Relaxed surfaces of RuCa2O6H3 (R3)

Miller indices refer to the conventional cell with roughly a = 5.8 Å, c = 13.0 Å. A slab's termination, or an adsorbate's site, needn't be the most stable one. Unless it was free, the lattice is the bulk crystal's, which may come from another functional.

A (0001) slab (12 Ca, 18 H, 36 O and 6 Ru atoms), relaxed in r2SCAN+rVV10 with the first 24 atoms held:
72
Lattice="5.739 0 0 0 9.9402 0 0 0 26.9008" pbc="T T F"
H 3.081 0.037 11.96
H 1.36 2.283 11.96
H 4.167 2.65 11.96
H 0.212 5.007 11.96
H 4.23 7.253 11.96
H 1.297 7.62 11.96
O 3.577 0.11 12.816
O 1.176 1.817 12.816
O 3.855 3.043 12.816
O 0.707 5.08 12.816
O 4.046 6.787 12.816
O 0.986 8.013 12.816
Ca 0 0 13.62
Ca 2.869 4.97 13.62
Ru 2.869 1.657 14.009
Ru 0 6.627 14.009
Ca 0 3.313 14.28
Ca 2.869 8.283 14.28
O 1.895 0.351 14.941
O 4.487 1.466 14.941
O 2.226 3.153 14.941
O 4.765 5.321 14.941
O 1.618 6.436 14.941
O 5.095 8.123 14.941
H 0.118 1.626 7.531
H 4.213 4.039 7.529
H 1.394 4.256 7.534
H 2.987 6.596 7.531
H 1.344 9.009 7.529
H 4.264 9.226 7.534
O 0.722 1.71 8.273
O 3.973 3.491 8.279
O 1.024 4.742 8.275
O 3.591 6.68 8.273
O 1.103 8.461 8.279
O 3.894 9.712 8.275
Ca 2.863 1.654 9.166
Ca 5.733 6.625 9.166
Ru 5.732 3.311 9.499
Ru 2.863 8.281 9.499
Ca 2.866 4.965 9.948
Ca 5.736 9.935 9.948
O 4.75 2.001 10.418
O 1.623 3.107 10.424
O 5.103 4.82 10.421
O 1.881 6.971 10.418
O 4.493 8.078 10.424
O 2.234 9.791 10.421
H 4.238 0.618 16.473
H 1.294 1.006 16.492
H 3.071 3.339 16.486
H 1.369 5.588 16.473
H 4.163 5.976 16.492
H 0.202 8.309 16.486
O 4.055 0.122 17.303
O 0.982 1.41 17.331
O 3.574 3.409 17.328
O 1.186 5.092 17.303
O 3.851 6.38 17.331
O 0.704 8.379 17.328
Ca 5.733 3.308 18.153
Ca 2.864 8.278 18.153
Ru 5.727 0.003 18.559
Ru 2.858 4.974 18.559
Ca 2.849 1.669 18.849
Ca 5.719 6.639 18.849
O 5.052 1.464 19.405
O 1.885 3.672 19.42
O 4.459 4.768 19.387
O 2.182 6.434 19.405
O 4.754 8.642 19.42
O 1.59 9.738 19.387

A (01-15) slab (12 Ca, 18 H, 36 O and 6 Ru atoms), relaxed in r2SCAN+rVV10 with the first 26 atoms held:
72
Lattice="5.739 0 0 -2.8695 9.4029 0 0 0 28.9048" pbc="T T F"
Ca 0 2.255 11.987
O 0.707 8.144 12.214
Ru 2.869 0.668 12.533
O 2.226 2.427 12.646
H -1.572 5.598 12.609
H 1.36 5.274 12.783
Ca 2.869 8.427 12.974
O -1.884 6.349 13.178
O 4.487 0.941 13.444
H 3.081 3.295 13.846
O 1.176 5.269 13.758
O -0.974 9.361 13.972
Ca 0 7.28 14.339
O 3.577 3.765 14.566
Ru 2.869 5.692 14.885
H 1.297 1.219 14.961
O 2.226 7.452 14.998
H 4.23 0.896 15.135
Ca 0 4.048 15.326
O 0.986 1.97 15.53
O -1.252 5.965 15.796
O 4.046 0.891 16.11
H 3.081 8.32 16.198
O 1.895 4.983 16.324
Ca 2.869 2.901 16.691
O -2.162 8.79 16.918
O 4.271 0.01 6.941
O -2.114 7.43 7.699
H 1.136 5.183 7.774
Ru 2.821 9.082 7.903
H 4.184 4.737 8.055
O 0.893 5.836 8.437
Ca -0.035 8.105 8.356
O 1.312 0.633 8.616
O 4.008 4.591 8.99
H 0.487 2.53 9.098
O 1.891 8.595 9.506
Ca 2.85 6.571 9.696
O 0.694 3.108 9.845
Ru -0.034 5.054 10.151
H 4.23 0.478 10.316
O -0.646 6.802 10.309
H 1.273 0.344 10.425
Ca 2.869 3.292 10.541
O 3.883 1.275 10.829
O 1.577 5.239 11.068
O 1.174 0.258 11.401
H 0.22 7.668 11.495
O -1.024 4.318 11.552
Ru -0.003 1.301 17.193
O -0.635 3.077 17.356
H 1.279 6.271 17.429
H -1.473 6.035 17.603
Ca -0.002 9.055 17.707
O 0.938 6.981 18.016
O 1.559 1.607 18.201
O 4.745 0.645 18.632
H 0.308 4.122 18.623
O -1.671 6.064 18.562
Ca 2.897 8.067 19.322
O 0.668 4.35 19.507
Ru 0.071 6.325 19.8
O -0.448 8.283 19.814
Ca -0.024 2.112 20.129
Ca 2.933 4.738 20.069
H 3.108 1.846 20.209
O 3.544 2.669 20.453
O 1.688 6.601 20.556
H -0.75 8.704 20.644
O -1.1 5.884 21.025
O 0.5 0.183 21.09
H -2.595 9.269 21.967
